Relaxed point defects in TlNa3I4 (Pm-3m)

Each is one defect in a periodic cell, named by the atoms that it adds and removes. Nearby atoms may have rearranged, and its site needn't be the most stable one. Unless it was free, the lattice is the bulk crystal's, which may come from another functional.

One I vacancy (I23Na18Tl6, charge +1), relaxed in r2SCAN+rVV10:
47
Lattice="-6.6034 -6.6034 6.6034 -6.6034 6.6034 6.6034 -6.6034 0 -13.2067" pbc="T T T"
I -6.566 -0.002 -10.077
Tl -6.616 -0.008 -6.66
I -13.211 -3.469 -6.582
Na -9.89 -3.04 -6.612
I -9.925 -0.003 -6.628
Na -9.898 3.031 -6.607
I -13.23 3.472 -6.578
Tl -13.231 0.006 -6.537
I -3.334 0.001 -6.443
I -9.885 -3.441 -3.432
I -9.886 3.441 -3.426
Na -13.193 -3.306 -3.307
I -6.643 -0.001 -3.345
Na -13.206 3.306 -3.291
I -16.517 -3.155 -3.178
Na -9.898 0.014 -3.221
Na -3.296 -0.005 -3.165
I -16.514 3.156 -3.182
I -13.236 0.001 -3.118
I -10.071 -0.001 -0.058
I -6.566 -3.316 -0.017
Na -9.87 -3.224 0.011
I -13.199 -3.13 -0.036
Tl -18.646 -0.003 -0.011
Tl -14.41 -0.007 -0.006
Tl -6.637 -0.002 0.009
I -3.161 -0.003 0.031
I -13.195 3.119 -0.028
Na -9.868 3.218 0.015
I -6.562 3.313 -0.003
I -13.285 -0.004 3.129
Na -9.915 -0.004 3.171
Na -3.299 -0.004 3.179
Na -13.151 -3.289 3.296
I -9.901 -3.3 3.284
Na -6.649 -3.315 3.31
Na -13.154 3.287 3.292
I -9.901 3.296 3.283
Na -6.647 3.312 3.311
I -6.552 0.003 3.357
Na -16.501 0.007 3.689
I -9.924 -0.002 6.432
Na -9.919 -3.393 6.598
Tl -13.233 -0.002 6.591
Na -9.92 3.385 6.576
Na -9.882 0 9.507
I -13.135 0 10.041

One I vacancy (I23Na18Tl6, charge -1), relaxed in r2SCAN+rVV10:
47
Lattice="-6.6034 -6.6034 6.6034 -6.6034 6.6034 6.6034 -6.6034 0 -13.2067" pbc="T T T"
I -6.601 -0.009 -10.004
Tl -6.627 0.003 -6.678
Na -9.899 -3.484 -6.614
I -9.916 -0.001 -6.61
I -3.313 0.002 -6.623
Na -9.906 3.477 -6.613
Tl -13.192 -0.006 -6.532
Na -13.207 -3.309 -3.312
I -9.878 -3.285 -3.322
I -6.595 -0.005 -3.332
Na -3.281 0 -3.255
Na -13.201 3.294 -3.312
I -9.877 3.283 -3.323
I -13.216 0 -3.21
Na -9.926 -0.001 -3.246
Na -16.507 0.002 -3.125
I -13.117 -3.25 -0.036
I -6.603 -3.297 0.011
Na -9.899 -3.236 -0.012
Tl -18.795 0 -0.042
Tl -14.219 -0.001 0.037
I -10.024 0 -0.001
Tl -6.596 -0.001 -0.001
I -3.173 -0.001 -0.007
I -13.113 3.248 -0.038
Na -9.9 3.239 -0.013
I -6.61 3.295 -0.008
Na -16.511 -0.006 3.098
Na -13.187 -3.293 3.248
Na -9.917 0.001 3.245
Na -3.28 -0.002 3.238
I -9.912 -3.301 3.297
Na -6.617 -3.314 3.348
I -3.324 -3.286 3.316
I -13.18 -0.001 3.261
I -6.601 0.002 3.332
Na -13.19 3.285 3.252
I -9.914 3.302 3.296
Na -6.628 3.32 3.342
I -3.328 3.284 3.311
Na -9.911 -3.369 6.608
I -6.691 -3.358 6.623
Tl -13.21 0 6.601
I -9.892 0 6.611
Na -9.908 3.368 6.61
I -6.689 3.354 6.62
I -13.229 0.002 9.94

One Na vacancy (I24Na17Tl6, charge -1), relaxed in r2SCAN+rVV10:
47
Lattice="-6.6034 -6.6034 6.6034 -6.6034 6.6034 6.6034 -6.6034 0 -13.2067" pbc="T T T"
I -6.599 -0.179 -9.914
Na -9.873 0.051 -9.906
Tl -6.603 0.052 -6.663
Na -9.861 3.303 -6.651
Na -9.957 -3.299 -6.562
I -9.909 0.001 -6.607
Tl -13.199 -6.548 -6.54
Tl -13.201 -0.05 -6.543
I -9.781 -3.301 -3.285
Na -16.476 -0.049 -3.302
Na -9.928 -0.041 -3.31
I -6.573 -0.016 -3.301
Na -3.301 0.014 -3.309
I -13.204 0.179 -3.307
Na -13.199 3.302 -3.308
I -9.904 3.304 -3.268
Na -6.607 3.307 -3.155
Tl -13.203 -0.048 -0.065
I -9.899 -6.598 -0.002
Na -10.01 -3.298 -0.041
I -6.591 -3.301 -0.026
I -16.514 0.002 -0.004
I -9.892 -0.001 0.001
Tl -6.594 0.002 -0.004
I -3.289 0.003 -0.006
Na -9.95 3.305 -0.016
I -6.646 3.306 0.017
I -13.19 3.313 0.097
I -13.231 -3.31 0.368
Na -6.602 -3.298 3.148
I -9.914 -3.3 3.297
Na -16.534 0.046 3.297
I -13.175 0.02 3.299
Na -9.902 -0.01 3.296
I -6.625 0.021 3.303
Na -13.193 3.304 3.304
I -9.91 3.303 3.297
Na -6.612 3.305 3.289
I -3.416 3.302 3.27
I -6.589 -3.297 6.225
I -6.611 3.301 6.501
Na -9.816 -3.296 6.632
Tl -13.202 0.003 6.599
I -9.895 0.003 6.602
Na -9.865 3.303 6.603
I -13.229 -0.016 9.91
I -9.9 3.303 9.866

One Tl vacancy (I24Na18Tl5, charge -1), relaxed in r2SCAN+rVV10:
47
Lattice="-6.6034 -6.6034 6.6034 -6.6034 6.6034 6.6034 -6.6034 0 -13.2067" pbc="T T T"
I -6.591 -0.001 -10.128
Na -9.827 -0.006 -9.979
Tl -6.606 0.004 -6.763
Na -9.992 -3.356 -6.613
I -9.906 0.006 -6.616
Na -9.993 3.38 -6.615
Na -13.209 -3.362 -3.396
I -6.591 -0.001 -3.371
Na -13.209 3.363 -3.396
I -9.892 -3.295 -3.293
Na -6.604 -3.301 -3.303
I -13.208 0.001 -3.291
Na -9.906 0.006 -3.302
I -9.892 3.302 -3.299
Na -3.222 -0.006 -3.231
I -13.198 -3.3 -0.007
Na -9.907 -3.287 0.001
I -6.617 -3.281 0.006
I -16.699 0.007 -0.003
Tl -13.335 0.002 0.023
I -9.9 0 -0.003
Tl -6.475 -0.003 -0.044
I -3.115 -0.003 -0.001
I -13.2 3.306 -0.008
Na -9.908 3.287 -0.007
I -6.625 3.277 0
Na -16.572 0.009 3.221
Na -13.205 -3.302 3.296
I -9.918 -3.298 3.29
Na -9.898 -0.007 3.294
I -6.596 -0.006 3.277
I -9.918 3.294 3.29
I -3.299 3.299 3.298
Na -6.588 -3.378 3.379
I -13.211 0.001 3.363
Na -6.6 3.356 3.385
Na -9.819 -3.374 6.61
I -6.603 -3.432 6.597
I -16.508 0.001 6.594
I -9.897 -0.003 6.607
Tl -6.602 0 6.601
Na -9.823 3.367 6.606
I -6.606 3.432 6.598
Tl -13.199 0 6.755
I -9.901 3.298 9.899
Na -9.976 -0.003 9.977
I -13.209 -0.009 10.106

One interstitial I atom (I25Na18Tl6, charge +1), loosely relaxed in r2SCAN+rVV10:
49
Lattice="-6.6034 -6.6034 6.6034 -6.6034 6.6034 6.6034 -6.6034 0 -13.2067" pbc="T T T"
I -6.674 -0.014 -9.872
Na -9.889 -2.954 -6.946
I -9.908 -0.002 -6.603
Tl -6.586 -0.008 -6.575
I -3.296 -0.016 -6.355
Na -9.905 2.951 -6.265
I -13.149 0.015 -3.358
Na -13.204 -3.3 -3.303
Na -9.911 0.008 -3.253
I -6.649 -0.019 -3.301
Na -13.203 3.302 -3.311
I -9.887 -3.31 -3.207
Na -3.304 0.007 -3.19
I -9.869 3.277 -3.204
I -16.501 -0.974 -1.025
I -13.121 3.301 -0.063
I -13.108 -3.322 0.002
I -6.605 -3.308 -0.006
I -9.956 -0.051 -0.028
Tl -19.773 0.016 -0.005
Tl -13.246 -0.013 -0.016
Tl -6.604 0.003 -0.012
I -3.251 0.06 0.019
I -6.589 3.316 0.044
Na -9.872 -3.336 0.121
Na -9.876 3.249 0.099
I -16.513 0.977 1.02
I -3.334 -3.278 3.202
Na -9.901 -0.004 3.19
Na -3.306 -0.011 3.246
Na -13.144 -3.316 3.319
I -9.911 -3.299 3.303
Na -6.665 -3.282 3.293
I -13.182 -0.023 3.313
I -6.56 0.023 3.282
Na -13.148 3.287 3.288
I -9.913 3.306 3.301
Na -6.665 3.326 3.329
Na -16.503 -0.23 3.851
I -9.908 0.022 6.352
Na -9.928 -3.258 6.488
Na -9.926 3.357 6.507
I -6.693 -3.279 6.607
Tl -13.203 0.004 6.589
Tl -6.618 0.012 6.555
I -6.678 3.306 6.655
Na -9.925 0.229 9.351
I -9.918 -3.295 9.818
I -13.222 0.032 9.874

One interstitial Tl atom (I24Na18Tl7, charge +1), relaxed in r2SCAN+rVV10:
49
Lattice="-6.6034 -6.6034 6.6034 -6.6034 6.6034 6.6034 -6.6034 0 -13.2067" pbc="T T T"
I -6.653 0.071 -9.724
Na -9.339 -3.143 -7.03
I -9.744 -0.099 -6.551
Na -10.071 3.196 -6.595
Tl -13.064 -0.319 -6.457
Tl -6.406 0.062 -6.369
Tl -11.831 -4.341 -5.136
Na -13.185 3.249 -3.433
I -9.957 3.324 -3.356
Na -6.697 3.289 -3.302
Na -9.821 0.035 -3.214
Na -3.289 0.04 -3.24
I -9.563 -3.221 -3.09
I -13.195 -0.046 -3.15
I -6.557 -0.009 -3.13
Na -13.733 -3.085 -2.812
I -6.57 -3.316 -0.15
I -12.962 3.346 -0.216
I -6.753 3.293 -0.126
Na -9.878 -3.286 0.018
I -3.252 -0.116 0.03
I -9.804 -0.005 0.034
I -16.4 0.131 0.017
Na -9.851 3.3 -0.04
I -13.514 -3.255 0.139
Tl -13.038 0.035 0.19
Tl -6.535 -0.018 0.174
Na -6.663 -3.287 2.938
I -10.15 -3.304 3.094
Na -6.71 3.247 3.219
Na -13.04 3.322 3.243
I -9.886 3.287 3.245
Na -9.837 -0.057 3.346
Na -3.36 0.009 3.318
I -3.494 3.301 3.253
Na -16.252 -0.082 3.528
I -13.104 0.021 3.458
I -6.584 0.023 3.451
I -7.329 -3.413 5.856
Na -10.264 -3.3 6.499
I -6.646 3.129 6.549
Na -9.942 3.225 6.48
I -9.76 0.007 6.646
Tl -6.676 6.355 6.595
I -16.332 0.013 6.675
Tl -13.029 -0.008 6.744
I -9.908 3.304 9.769
Na -9.927 0.035 9.875
I -13.204 -0.112 10.004
